Relaxed point defects in InGa6Se10 (R32)

Each is one defect in a periodic cell, named by the atoms that it adds and removes. Nearby atoms may have rearranged, and its site needn't be the most stable one. Unless it was free, the lattice is the bulk crystal's, which may come from another functional.

In in place of one Se atom (Ga24In5Se39, charge +1), relaxed in r2SCAN+rVV10:
68
Lattice="-6.6767 -11.5644 0 -13.3534 0 0 0 -7.7096 -11.3796" pbc="T T T"
Se -9.437 -14.479 -11.312
Se -13.307 -15.163 -11.219
Se -10.645 -17.756 -10.376
Se -16.658 -16.539 -10.395
Ga -15.446 -14.394 -10.276
Ga -11.451 -13.916 -10.253
Se -12.623 -11.776 -10.34
Ga -13.118 -17.325 -10.184
Ga -5.521 -15.461 -9.961
Ga -3.949 -8.651 -9.995
In -13.377 -7.714 -10.011
Ga -10.542 -10.546 -9.921
Se -7.24 -16.909 -9.053
Se -15.167 -9.396 -9.079
Se -11.007 -8.337 -9.042
Se -5.692 -9.497 -8.659
Se -5.509 -13.566 -8.567
Se -8.953 -11.507 -8.473
Se -11.015 -14.68 -7.979
Se -15.139 -13.69 -7.955
Se -7.307 -6.178 -7.988
In -13.361 -15.375 -7.062
Ga -17.271 -14.481 -7.096
Ga -10.575 -12.474 -7.071
Ga -5.577 -7.693 -7.136
Ga -15.456 -8.655 -6.775
Se -12.657 -11.186 -6.676
Ga -11.523 -9.012 -6.739
Se -3.406 -6.58 -6.717
Ga -13.145 -5.426 -6.734
Se -10.697 -5.352 -6.659
Se -13.395 -7.704 -5.814
Se -16.155 -10.657 -5.74
Se -1.188 -3.852 -5.683
Se -6.712 -11.556 -5.563
Se -9.551 -8.584 -5.535
Se -17.383 -13.915 -4.693
Se -10.066 -12.697 -4.655
Se -5.985 -8.075 -4.714
Ga -6.473 -13.837 -4.633
Ga -8.776 -10.611 -4.614
Ga -4.839 -10.24 -4.648
In -6.653 -4.12 -4.414
Ga -12.281 -11.692 -4.291
Ga -3.89 -6.81 -4.305
Ga -10.608 -4.787 -4.253
Se -13.941 -13.284 -3.569
Se -8.498 -5.61 -3.354
Se -4.311 -4.604 -3.393
Se -15.627 -7.739 -2.855
Se -12.204 -5.686 -2.776
Se -12.444 -9.923 -2.653
Se -17.7 -10.886 -2.32
Se -8.485 -9.862 -2.296
Se -0.558 -2.346 -2.313
Ga -10.554 -10.69 -1.372
Ga -17.244 -8.67 -1.426
Ga -12.186 -3.782 -1.388
In -6.695 -11.552 -1.334
Ga -6.43 -1.941 -1.276
Ga -4.778 -5.289 -1.092
Ga -8.767 -4.829 -1.057
Se -5.96 -7.426 -1.008
Se -9.972 -2.688 -0.955
Se -3.935 -1.568 -1.017
In -13.935 -11.249 -0.539
Se -6.642 -4.013 -0.117
Se -2.761 -4.743 -0.024

In in place of one Se atom (Ga24In5Se39, charge +3), loosely relaxed in r2SCAN+rVV10:
68
Lattice="-6.6767 -11.5644 0 -13.3534 0 0 0 -7.7096 -11.3796" pbc="T T T"
Se -14.506 -19.162 -11.368
Se -9.431 -14.499 -11.318
Se -2.8 -12.404 -11.315
Se -10.735 -17.607 -10.532
Se -16.736 -16.515 -10.315
Ga -15.508 -14.41 -10.276
Ga -11.494 -14.055 -10.274
Se -12.694 -11.898 -10.346
Ga -4.028 -8.417 -9.964
In -13.436 -7.645 -10.044
Ga -5.574 -15.384 -9.909
Ga -10.625 -10.652 -9.936
Se -11.064 -8.397 -9.103
Se -7.272 -16.881 -9.006
Se -1.914 -9.28 -9.033
Se -5.923 -9.188 -8.621
Se -5.525 -13.518 -8.487
Se -9.059 -11.663 -8.49
In -7.575 -6.957 -8.433
Se -11.167 -14.821 -7.973
Se -15.044 -13.831 -7.946
In -13.514 -15.809 -7.14
Ga -17.233 -14.444 -7.089
Ga -10.705 -12.59 -7.078
Ga -11.422 -9.022 -6.787
Ga -15.208 -8.46 -6.727
Ga -13.08 -5.379 -6.724
Se -10.633 -5.325 -6.662
Se -12.677 -11.13 -6.619
Ga -4.802 -8.58 -6.64
Se -3.395 -6.562 -6.617
Se -16.57 -10.406 -6.068
Se -9.281 -8.555 -5.847
Se -13.2 -7.666 -5.723
Se -1.17 -3.852 -5.68
Se -6.581 -11.593 -5.539
Ga -8.658 -10.601 -4.751
Se -17.332 -13.907 -4.674
Se -10.042 -12.636 -4.67
Ga -6.428 -13.896 -4.595
Se -5.949 -8.107 -4.54
In -6.705 -4.008 -4.381
Ga -4.89 -10.325 -4.288
Ga -12.229 -11.599 -4.235
Ga -3.879 -6.725 -4.183
Ga -10.55 -4.781 -4.235
Se -13.925 -13.091 -3.406
Se -4.343 -4.5 -3.357
Se -8.458 -5.58 -3.296
Se -12.207 -5.704 -2.851
Se -15.626 -7.755 -2.812
Se -12.067 -9.66 -2.743
Se -8.279 -9.841 -2.428
Se -0.593 -2.388 -2.31
Se -17.554 -10.949 -2.117
In -6.646 -11.625 -1.353
Ga -10.274 -10.661 -1.449
Ga -12.242 -3.865 -1.383
Ga -17.252 -8.629 -1.347
Ga -6.482 -1.646 -1.079
Se -5.964 -7.331 -0.955
Ga -4.827 -5.153 -1.026
Ga -8.787 -4.801 -1.007
Se -10.067 -2.726 -0.952
Se -4.012 -1.478 -0.935
Ga -12.936 -9.727 -0.359
Se -6.703 -3.836 -0.065
Se -13.411 -7.406 -0.039

In in place of one Se atom (Ga24In5Se39, charge -1), relaxed in r2SCAN+rVV10:
68
Lattice="-6.6767 -11.5644 0 -13.3534 0 0 0 -7.7096 -11.3796" pbc="T T T"
In -8.587 -7.725 -11.358
Se -13.316 -15.267 -11.294
Ga -13.185 -17.723 -10.571
Se -10.584 -17.755 -10.414
Se -16.722 -16.494 -10.367
Se -12.664 -11.876 -10.375
Ga -15.379 -14.422 -10.325
Ga -11.494 -14.041 -10.313
Ga -5.545 -15.383 -9.957
Ga -10.609 -10.606 -9.974
Ga -3.883 -8.607 -10.002
In -13.388 -7.7 -10.027
Se -11.027 -8.386 -9.053
Se -7.228 -16.896 -9.048
Se -15.122 -9.384 -9.03
Se -5.592 -9.503 -8.622
Se -5.524 -13.529 -8.511
Se -8.988 -11.535 -8.535
Se -11.02 -14.701 -8.004
Se -15.105 -13.719 -7.992
Se -7.229 -6.173 -8.049
Ga -5.582 -7.652 -7.151
Ga -17.235 -14.475 -7.112
Ga -10.592 -12.498 -7.099
In -13.352 -15.43 -7.039
Se -12.656 -11.206 -6.662
Ga -11.504 -9.052 -6.726
Ga -15.438 -8.64 -6.739
Se -3.385 -6.571 -6.688
Ga -13.103 -5.441 -6.742
Se -10.656 -5.357 -6.688
Se -13.356 -7.704 -5.797
Se -7.821 -15.422 -5.699
Se -16.128 -10.642 -5.707
Se -9.451 -8.627 -5.654
Se -6.683 -11.57 -5.585
Se -17.342 -13.932 -4.697
Se -10.054 -12.709 -4.691
Ga -4.836 -10.226 -4.651
Se -5.986 -8.072 -4.722
Ga -6.433 -13.839 -4.647
Ga -8.761 -10.634 -4.63
Ga -3.924 -6.779 -4.284
Ga -10.57 -4.814 -4.269
In -6.684 -3.854 -4.344
Ga -12.253 -11.635 -4.234
Se -8.436 -5.551 -3.377
Se -4.344 -4.577 -3.386
Se -13.905 -13.106 -3.34
Se -12.211 -5.765 -2.875
Se -12.239 -9.789 -2.76
Se -15.667 -7.733 -2.843
Se -17.702 -10.888 -2.321
Se -8.426 -9.906 -2.332
Se -0.555 -2.4 -2.344
In -6.699 -11.607 -1.351
Ga -10.538 -10.703 -1.384
Ga -17.281 -8.664 -1.405
Ga -12.224 -3.91 -1.424
Ga -4.817 -5.227 -1.071
Se -5.983 -7.399 -1.005
Ga -8.699 -4.835 -1.048
Se -10.058 -2.776 -1.011
Se -3.878 -1.556 -0.978
Ga -6.478 -1.523 -0.826
Se -6.636 -3.99 -0.093
Se -9.452 -6.805 -0.002
Se -2.769 -4.749 -0.01

In in place of one Se atom (Ga24In5Se39, charge -3), relaxed in r2SCAN+rVV10:
68
Lattice="-6.6767 -11.5644 0 -13.3534 0 0 0 -7.7096 -11.3796" pbc="T T T"
Se -7.635 -7.699 -11.361
Se -13.317 -15.265 -11.319
Se -9.438 -14.37 -11.292
Se -2.842 -12.419 -11.197
Se -10.61 -17.703 -10.431
Se -12.684 -11.801 -10.404
Se -16.704 -16.508 -10.318
Ga -15.347 -14.413 -10.227
Ga -11.534 -14.018 -10.21
Ga -10.639 -10.541 -10.032
Ga -3.958 -8.539 -9.988
In -13.508 -7.637 -9.997
Ga -13.153 -17.447 -9.911
Ga -5.517 -15.376 -9.919
Se -11.109 -8.331 -9.095
Se -7.277 -16.82 -9.032
Se -15.19 -9.343 -9.019
Se -8.971 -11.451 -8.604
Se -5.545 -13.515 -8.478
In -8.061 -8.435 -8.522
Se -5.353 -9.519 -8.381
Se -11.275 -14.6 -7.89
Se -14.97 -14.006 -7.88
In -7.767 -5.561 -7.417
Ga -10.569 -12.495 -7.152
Ga -17.177 -14.406 -7.14
Ga -5.621 -7.274 -7.065
Se -12.608 -11.114 -6.727
Ga -11.509 -8.957 -6.728
Ga -15.456 -8.634 -6.692
Ga -13.223 -5.343 -6.683
Se -10.782 -5.32 -6.664
Se -3.184 -6.502 -6.539
Se -13.346 -7.668 -5.804
Se -7.908 -15.285 -5.648
Se -16.032 -10.631 -5.584
Se -9.462 -8.566 -5.593
Se -6.608 -11.455 -5.525
In -6.476 -4.052 -5.121
Se -17.348 -13.889 -4.702
Ga -6.422 -13.759 -4.661
Se -9.998 -12.62 -4.737
Ga -8.711 -10.577 -4.605
Ga -4.732 -10.153 -4.528
Se -5.824 -8.039 -4.484
Ga -12.225 -11.566 -4.313
Ga -10.547 -4.774 -4.262
Ga -3.778 -6.729 -4.168
Se -13.741 -13.248 -3.577
Se -8.407 -5.411 -3.427
Se -4.298 -4.538 -3.365
Se -12.208 -9.71 -2.866
Se -12.218 -5.655 -2.843
Se -15.56 -7.71 -2.701
Se -8.439 -9.824 -2.313
Se -0.544 -2.279 -2.337
Se -17.653 -10.878 -2.208
Ga -10.584 -10.59 -1.403
Ga -12.213 -3.784 -1.426
In -6.685 -11.493 -1.317
Ga -17.225 -8.641 -1.341
Ga -6.421 -1.599 -1.227
Ga -4.79 -5.161 -1.086
Ga -8.744 -4.763 -1.135
Se -5.942 -7.346 -0.953
Se -10.046 -2.654 -1.028
Se -3.953 -1.47 -1.004
Se -6.667 -3.826 -0.175

In in place of one Se atom (Ga24In5Se39, charge +2, atomic moments summing to 0.6 μB), relaxed in r2SCAN+rVV10:
68
Lattice="-6.6767 -11.5644 0 -13.3534 0 0 0 -7.7096 -11.3796" pbc="T T T"
Se -9.42 -14.475 -11.338
Se -2.809 -12.397 -11.282
Se -10.724 -17.612 -10.526
Se -16.722 -16.507 -10.317
Ga -11.471 -14.056 -10.252
Se -12.679 -11.892 -10.343
Ga -15.49 -14.391 -10.231
Ga -4.041 -8.431 -9.963
In -13.434 -7.662 -10.022
Ga -5.56 -15.389 -9.907
Ga -10.608 -10.646 -9.94
Se -11.062 -8.396 -9.08
Se -7.265 -16.882 -9.007
Se -1.914 -9.278 -9.021
Se -5.925 -9.17 -8.655
Se -5.519 -13.529 -8.477
Se -9.042 -11.62 -8.475
In -7.993 -7.116 -8.396
Se -11.147 -14.784 -7.961
Se -15.003 -13.867 -7.911
In -13.501 -16.037 -7.293
Ga -17.2 -14.435 -7.091
Ga -10.694 -12.581 -7.081
Ga -11.44 -9.034 -6.76
Ga -4.844 -8.544 -6.678
Ga -15.23 -8.448 -6.719
Ga -13.075 -5.378 -6.722
Se -10.633 -5.321 -6.655
Se -12.684 -11.131 -6.617
Se -3.401 -6.543 -6.614
Se -16.599 -10.382 -6.073
Se -7.833 -15.408 -5.677
Se -9.36 -8.584 -5.713
Se -13.218 -7.661 -5.719
Se -6.599 -11.582 -5.528
Se -17.324 -13.896 -4.674
Se -10.054 -12.663 -4.657
Ga -8.683 -10.634 -4.699
Ga -6.414 -13.883 -4.595
Se -5.961 -8.085 -4.55
In -6.656 -3.966 -4.543
Ga -4.909 -10.293 -4.294
Ga -12.227 -11.588 -4.231
Ga -3.886 -6.71 -4.182
Ga -10.523 -4.773 -4.23
Se -13.907 -13.096 -3.438
Se -8.414 -5.519 -3.323
Se -4.342 -4.501 -3.346
Se -15.628 -7.752 -2.817
Se -12.182 -5.697 -2.847
Se -12.033 -9.648 -2.745
Se -8.252 -9.857 -2.397
Se -0.576 -2.392 -2.306
Se -17.554 -10.933 -2.129
Ga -10.263 -10.657 -1.435
Ga -12.222 -3.864 -1.375
In -6.623 -11.638 -1.331
Ga -17.246 -8.618 -1.341
Ga -6.46 -1.642 -1.127
Ga -4.825 -5.145 -1.027
Ga -8.763 -4.782 -1.035
Se -10.058 -2.708 -0.956
Se -5.961 -7.329 -0.949
Se -3.989 -1.477 -0.947
Ga -12.93 -9.734 -0.341
Se -14.484 -11.473 -0.068
Se -6.692 -3.818 -0.075
Se -13.399 -7.407 -0.014

In in place of one Se atom (Ga24In5Se39, charge -2, atomic moments summing to 0.6 μB), relaxed in r2SCAN+rVV10:
68
Lattice="-6.6767 -11.5644 0 -13.3534 0 0 0 -7.7096 -11.3796" pbc="T T T"
Se -9.423 -14.363 -11.281
Se -2.823 -12.411 -11.28
Se -10.65 -17.664 -10.423
Se -12.683 -11.835 -10.393
Se -16.698 -16.512 -10.341
Ga -15.361 -14.405 -10.296
Ga -11.521 -14.039 -10.206
Ga -13.179 -17.37 -10.084
Ga -10.652 -10.562 -10.018
Ga -3.978 -8.494 -9.951
In -13.53 -7.628 -10.019
Ga -5.499 -15.366 -9.925
Se -11.168 -8.364 -9.078
Se -7.247 -16.815 -9.021
Se -1.867 -9.322 -9.013
Se -8.986 -11.421 -8.57
Se -5.488 -13.515 -8.478
In -8.175 -8.243 -8.474
Se -5.47 -9.41 -8.375
Se -11.213 -14.661 -7.909
Se -14.914 -14.071 -7.946
In -7.368 -5.394 -7.516
Ga -17.124 -14.437 -7.152
Ga -10.582 -12.531 -7.153
Ga -5.606 -7.335 -6.922
Se -12.638 -11.171 -6.704
Ga -11.537 -9.02 -6.721
Ga -15.449 -8.617 -6.679
Ga -13.121 -5.383 -6.71
Se -10.671 -5.343 -6.67
Se -3.228 -6.505 -6.542
Se -13.335 -7.675 -5.792
Se -7.819 -15.34 -5.669
Se -16.055 -10.634 -5.621
Se -9.492 -8.603 -5.586
Se -6.617 -11.482 -5.53
In -6.611 -4.034 -4.967
Se -17.305 -13.896 -4.718
Ga -6.386 -13.781 -4.656
Se -10.014 -12.667 -4.73
Ga -8.728 -10.618 -4.602
Ga -4.744 -10.184 -4.535
Se -5.846 -8.063 -4.464
Ga -12.226 -11.6 -4.295
Ga -10.53 -4.78 -4.257
Ga -3.799 -6.719 -4.162
Se -13.796 -13.22 -3.506
Se -8.414 -5.471 -3.38
Se -4.356 -4.519 -3.398
Se -12.215 -9.722 -2.87
Se -12.21 -5.663 -2.855
Se -15.578 -7.715 -2.726
Se -8.443 -9.834 -2.32
Se -0.54 -2.306 -2.345
Se -17.658 -10.883 -2.215
Ga -10.588 -10.579 -1.403
Ga -17.24 -8.644 -1.352
Ga -12.216 -3.807 -1.418
In -6.69 -11.513 -1.339
Ga -6.429 -1.574 -1.173
Ga -4.818 -5.131 -1.097
Ga -8.738 -4.749 -1.102
Se -5.947 -7.323 -0.95
Se -10.053 -2.66 -1.013
Se -3.97 -1.449 -0.963
Se -6.67 -3.802 -0.136
Se -14.366 -11.489 -0.003
Se -13.315 -7.519 -0.022

In in place of one Se atom (Ga24In5Se39, charge -4, atomic moments summing to 0.5 μB), relaxed in r2SCAN+rVV10:
68
Lattice="-6.6767 -11.5644 0 -13.3534 0 0 0 -7.7096 -11.3796" pbc="T T T"
Se -13.336 -15.241 -11.329
Se -9.421 -14.334 -11.29
Se -2.826 -12.414 -11.241
Se -10.569 -17.706 -10.426
Se -12.626 -11.796 -10.377
Se -16.71 -16.482 -10.324
Ga -15.344 -14.381 -10.197
Ga -11.527 -14.039 -10.199
Ga -10.578 -10.516 -10.018
Ga -3.911 -8.547 -9.992
In -13.49 -7.631 -9.988
Ga -13.101 -17.376 -9.863
Ga -5.529 -15.365 -9.926
Se -11.112 -8.312 -9.088
Se -7.27 -16.814 -9.017
Se -15.148 -9.354 -9.012
In -8.031 -8.486 -8.678
Se -5.597 -13.512 -8.485
Se -8.987 -11.395 -8.534
Se -5.313 -9.567 -8.43
Se -11.371 -14.759 -7.921
Se -15.026 -13.882 -7.868
In -7.707 -5.654 -7.439
Ga -17.208 -14.367 -7.139
Ga -10.52 -12.681 -7.121
Ga -5.628 -7.335 -7.122
Se -12.6 -11.18 -6.697
Ga -11.5 -9.037 -6.747
Ga -15.431 -8.64 -6.684
Ga -13.206 -5.37 -6.672
Se -10.775 -5.294 -6.66
Se -3.195 -6.53 -6.547
Se -13.319 -7.697 -5.802
Se -7.902 -15.317 -5.634
Se -16.05 -10.626 -5.578
Se -9.477 -8.59 -5.602
Se -6.641 -11.477 -5.509
In -6.485 -3.928 -5.244
Se -17.371 -13.879 -4.693
Ga -6.444 -13.768 -4.634
Se -10.038 -12.664 -4.604
Ga -8.771 -10.61 -4.6
Ga -4.759 -10.159 -4.528
Se -5.85 -8.055 -4.509
Ga -12.244 -11.576 -4.281
Ga -10.541 -4.77 -4.251
Ga -3.818 -6.735 -4.181
Se -13.789 -13.208 -3.51
Se -8.389 -5.385 -3.457
Se -4.341 -4.549 -3.387
Se -12.196 -9.684 -2.864
Se -12.218 -5.639 -2.828
Se -15.584 -7.722 -2.729
Se -8.444 -9.806 -2.323
Se -0.538 -2.283 -2.304
Se -17.665 -10.872 -2.201
Ga -10.585 -10.579 -1.399
Ga -12.188 -3.773 -1.4
In -6.701 -11.471 -1.315
Ga -17.239 -8.63 -1.342
Ga -8.709 -4.746 -1.161
Ga -6.429 -1.566 -1.193
Ga -4.794 -5.136 -1.106
Se -5.955 -7.327 -0.955
Se -10.02 -2.644 -1.047
Se -3.944 -1.457 -1.006
Se -6.655 -3.806 -0.152
Se -14.274 -11.431 -0.04

Ga in place of one In atom (Ga25In3Se40, charge -2), loosely relaxed in r2SCAN+rVV10:
68
Lattice="-6.6767 -11.5644 0 -13.3534 0 0 0 -7.7096 -11.3796" pbc="T T T"
Se -7.818 -7.731 -11.358
Se -9.322 -14.548 -11.325
Se -13.309 -15.419 -11.247
Ga -13.301 -9.169 -10.502
Se -10.664 -17.771 -10.408
Se -16.657 -16.536 -10.4
Se -12.568 -11.953 -10.383
Ga -13.112 -17.688 -10.331
Ga -15.402 -14.463 -10.341
Ga -11.414 -14.117 -10.305
Ga -5.585 -15.551 -9.951
Ga -3.898 -8.646 -9.952
Ga -10.476 -10.627 -9.908
Se -6.999 -17.277 -9.196
Se -11.232 -8.471 -9.164
Se -15.238 -9.458 -8.95
Se -5.521 -13.618 -8.593
Se -8.919 -11.684 -8.503
Se -5.58 -9.542 -8.542
Se -11.026 -14.775 -7.954
Se -15.129 -13.719 -8.019
Se -7.244 -6.211 -8.018
Ga -17.263 -14.5 -7.127
Ga -10.589 -12.549 -7.092
Ga -5.546 -7.696 -7.092
In -13.391 -15.41 -7.041
Ga -13.141 -5.427 -6.884
Ga -11.566 -9.032 -6.832
Se -12.662 -11.243 -6.697
Ga -15.437 -8.624 -6.684
Se -3.395 -6.541 -6.675
Se -10.654 -5.352 -6.658
Se -9.429 -8.68 -5.909
Se -13.339 -7.692 -5.796
Se -7.803 -15.412 -5.719
Se -6.667 -11.525 -5.59
Se -16.122 -10.582 -5.54
Se -17.355 -13.888 -4.74
Se -10.065 -12.704 -4.68
Ga -8.779 -10.6 -4.693
Se -5.993 -8.033 -4.679
Ga -6.476 -13.805 -4.608
Ga -4.869 -10.226 -4.524
Ga -12.239 -11.583 -4.286
Ga -3.922 -6.73 -4.275
Ga -10.613 -4.747 -4.273
In -6.721 -3.875 -4.334
Se -13.927 -13.075 -3.354
Se -8.481 -5.538 -3.364
Se -4.368 -4.52 -3.378
Se -12.295 -9.72 -2.859
Se -15.626 -7.629 -2.863
Se -12.214 -5.626 -2.795
Se -8.572 -9.722 -2.447
Se -0.429 -2.092 -2.301
Se -17.804 -10.832 -2.206
Ga -10.59 -10.574 -1.461
Ga -17.185 -8.653 -1.428
Ga -12.251 -3.702 -1.412
Se -5.911 -7.349 -1.004
Ga -4.768 -5.196 -1.045
Ga -8.743 -4.832 -1.037
Se -9.98 -2.735 -0.953
Ga -6.424 -1.593 -1.047
Se -3.977 -1.469 -1
In -6.84 -11.033 -0.856
Se -16.02 -4.764 -0.065
Se -6.637 -3.869 -0.13

Ga in place of one In atom (Ga25In3Se40, charge -4), loosely relaxed in r2SCAN+rVV10:
68
Lattice="-6.6767 -11.5644 0 -13.3534 0 0 0 -7.7096 -11.3796" pbc="T T T"
Se -9.313 -14.527 -11.314
Se -13.262 -15.445 -11.184
Se -2.861 -12.419 -11.134
Se -10.654 -17.801 -10.494
Ga -13.399 -9.228 -10.52
Ga -15.434 -14.536 -10.422
Se -12.573 -11.983 -10.392
Ga -13.095 -17.74 -10.328
Ga -11.395 -14.141 -10.253
Se -16.743 -16.578 -10.181
Ga -3.87 -8.671 -9.986
Ga -5.619 -15.488 -9.879
Ga -10.517 -10.619 -9.936
Se -7.064 -17.211 -9.172
Se -11.312 -8.48 -9.209
Se -15.258 -9.515 -8.899
Se -5.615 -9.543 -8.628
Se -5.573 -13.602 -8.461
Se -8.94 -11.639 -8.524
Se -7.285 -6.262 -8.054
Se -15.089 -13.796 -8.012
Se -11.013 -14.752 -7.911
Se -3.478 -6.444 -7.375
Ga -17.226 -14.492 -7.109
Ga -10.608 -12.507 -7.109
Ga -5.497 -7.691 -7.139
In -13.379 -15.506 -7.017
Ga -13.167 -5.429 -6.866
Se -12.693 -11.233 -6.756
Ga -11.619 -8.997 -6.85
Ga -2.242 -8.399 -6.689
Se -10.674 -5.345 -6.636
Se -9.454 -8.658 -5.96
Se -13.406 -7.666 -5.796
Se -6.653 -11.502 -5.577
Se -1.144 -3.895 -5.641
Se -16.11 -10.4 -5.45
Se -17.354 -13.868 -4.718
Se -10.062 -12.664 -4.713
Ga -8.768 -10.557 -4.73
Se -5.859 -7.939 -4.729
Ga -6.483 -13.793 -4.628
Ga -4.9 -10.118 -4.488
Ga -3.199 -6.929 -4.383
Ga -12.269 -11.599 -4.35
Ga -10.582 -4.729 -4.263
In -6.521 -4.007 -4.31
Se -13.888 -13.166 -3.432
Se -8.456 -5.535 -3.364
Se -4.204 -4.6 -3.362
Se -12.358 -9.72 -2.974
Se -12.175 -5.635 -2.787
Se -8.606 -9.688 -2.493
Se -0.454 -2.121 -2.317
Se -17.912 -10.85 -2.171
Se -15.494 -7.623 -2.175
Ga -10.664 -10.548 -1.535
Ga -12.26 -3.704 -1.414
Ga -17.239 -8.751 -1.243
Ga -4.717 -5.23 -1.117
Ga -6.408 -1.604 -1.11
Se -3.974 -1.462 -1.079
Ga -8.729 -4.819 -1.044
Se -9.997 -2.729 -0.972
Se -5.932 -7.352 -0.922
In -6.97 -11.038 -0.827
Se -6.628 -3.867 -0.184
Se -14.486 -11.563 -0.086

Ga in place of one Se atom (Ga25In4Se39, charge +1), loosely relaxed in r2SCAN+rVV10:
68
Lattice="-6.6767 -11.5644 0 -13.3534 0 0 0 -7.7096 -11.3796" pbc="T T T"
Se -9.424 -14.457 -11.292
Se -13.318 -15.196 -11.228
Se -10.616 -17.77 -10.362
Se -16.669 -16.548 -10.406
Ga -13.115 -17.4 -10.265
Ga -15.454 -14.41 -10.288
Ga -11.467 -13.942 -10.256
Se -12.636 -11.797 -10.34
Ga -5.52 -15.454 -9.962
Ga -3.926 -8.672 -9.985
In -13.381 -7.712 -10.006
Ga -10.564 -10.552 -9.913
Se -15.147 -9.405 -9.06
Se -7.236 -16.905 -9.049
Se -11.019 -8.343 -9.028
Se -5.663 -9.528 -8.65
Se -5.514 -13.563 -8.564
Se -8.98 -11.507 -8.453
Se -7.311 -6.221 -8.066
Se -11.038 -14.698 -7.975
Se -15.141 -13.709 -7.966
Ga -5.58 -7.704 -7.155
In -13.39 -15.43 -7.084
Ga -17.274 -14.48 -7.097
Ga -10.602 -12.493 -7.065
Ga -15.465 -8.649 -6.764
Se -12.677 -11.193 -6.653
Ga -11.547 -9.016 -6.732
Se -3.417 -6.575 -6.725
Ga -13.146 -5.424 -6.73
Se -10.697 -5.353 -6.655
Se -13.406 -7.698 -5.801
Se -7.866 -15.412 -5.682
Se -16.169 -10.649 -5.733
Se -6.721 -11.553 -5.577
Se -9.598 -8.584 -5.494
Se -17.384 -13.907 -4.695
Se -6.001 -8.063 -4.731
Ga -6.475 -13.831 -4.635
Se -10.076 -12.703 -4.647
Ga -8.784 -10.617 -4.625
Ga -4.859 -10.232 -4.648
In -6.674 -4.106 -4.417
Ga -12.295 -11.717 -4.279
Ga -3.903 -6.801 -4.311
Ga -10.611 -4.78 -4.25
Se -13.965 -13.277 -3.54
Se -4.33 -4.595 -3.397
Se -8.507 -5.598 -3.336
Se -15.639 -7.728 -2.865
Se -12.207 -5.68 -2.773
Se -12.434 -9.949 -2.601
Se -17.716 -10.869 -2.326
Se -8.463 -9.85 -2.309
Se -0.558 -2.341 -2.316
Ga -17.255 -8.655 -1.432
Ga -12.192 -3.778 -1.383
In -6.69 -11.55 -1.33
Ga -10.486 -10.703 -1.348
Ga -6.423 -1.865 -1.251
Ga -4.787 -5.26 -1.086
Se -5.969 -7.399 -1.004
Ga -8.772 -4.802 -1.045
Se -3.901 -1.576 -1.011
Se -9.987 -2.671 -0.942
Ga -13.587 -11.193 -0.654
Se -6.648 -3.953 -0.116
Se -2.755 -4.746 -0.027

Ga in place of one Se atom (Ga25In4Se39, charge +3), loosely relaxed in r2SCAN+rVV10:
68
Lattice="-6.6767 -11.5644 0 -13.3534 0 0 0 -7.7096 -11.3796" pbc="T T T"
Se -14.444 -19.075 -11.356
Se -9.408 -14.478 -11.354
Se -2.83 -12.393 -11.286
Se -10.848 -17.587 -10.485
Se -16.74 -16.531 -10.315
Ga -15.54 -14.411 -10.273
Ga -11.448 -14.037 -10.276
Se -12.678 -11.901 -10.325
Ga -3.968 -8.436 -9.97
In -13.344 -7.682 -9.967
Ga -5.576 -15.4 -9.895
Ga -10.614 -10.643 -9.893
Ga -6.676 -6.62 -9.115
Se -7.275 -16.906 -9.004
Se -1.906 -9.282 -9.011
Se -11.017 -8.418 -8.99
Se -5.988 -8.992 -8.672
Se -5.501 -13.54 -8.464
Se -9.041 -11.62 -8.427
Se -11.079 -14.798 -7.993
Se -15.004 -13.945 -7.949
In -13.393 -15.966 -7.327
Ga -17.211 -14.506 -7.088
Ga -10.69 -12.587 -7.05
Ga -11.483 -9.099 -6.71
Ga -15.288 -8.456 -6.707
Ga -13.089 -5.406 -6.715
Se -10.645 -5.377 -6.655
Se -12.733 -11.21 -6.621
Ga -4.903 -8.51 -6.619
Se -3.449 -6.534 -6.6
Se -16.702 -10.379 -6.11
Se -13.281 -7.694 -5.712
Se -1.17 -3.871 -5.669
Se -6.667 -11.585 -5.505
Se -9.538 -8.618 -5.481
Se -17.34 -13.908 -4.688
Ga -6.433 -13.897 -4.601
Se -10.088 -12.722 -4.624
Ga -8.748 -10.664 -4.626
Se -6.017 -8.083 -4.511
In -6.689 -4.063 -4.521
Ga -12.261 -11.653 -4.255
Ga -4.972 -10.31 -4.282
Ga -10.565 -4.782 -4.251
Ga -3.924 -6.729 -4.16
Se -13.945 -13.129 -3.408
Se -8.457 -5.54 -3.319
Se -4.374 -4.509 -3.34
Se -11.987 -9.631 -2.847
Se -15.657 -7.752 -2.8
Se -12.19 -5.708 -2.836
Se -8.242 -9.912 -2.305
Se -0.586 -2.416 -2.302
Se -17.563 -10.938 -2.136
Ga -10.294 -10.653 -1.417
Ga -12.231 -3.872 -1.364
In -6.597 -11.707 -1.27
Ga -17.28 -8.627 -1.329
Ga -6.468 -1.651 -1.104
Ga -4.854 -5.148 -1.007
Ga -8.78 -4.766 -1.03
Se -5.988 -7.325 -0.936
Se -10.072 -2.701 -0.92
Se -4.002 -1.468 -0.936
Ga -13.007 -9.599 -0.638
Se -13.41 -7.336 -0.055
Se -6.714 -3.806 -0.039
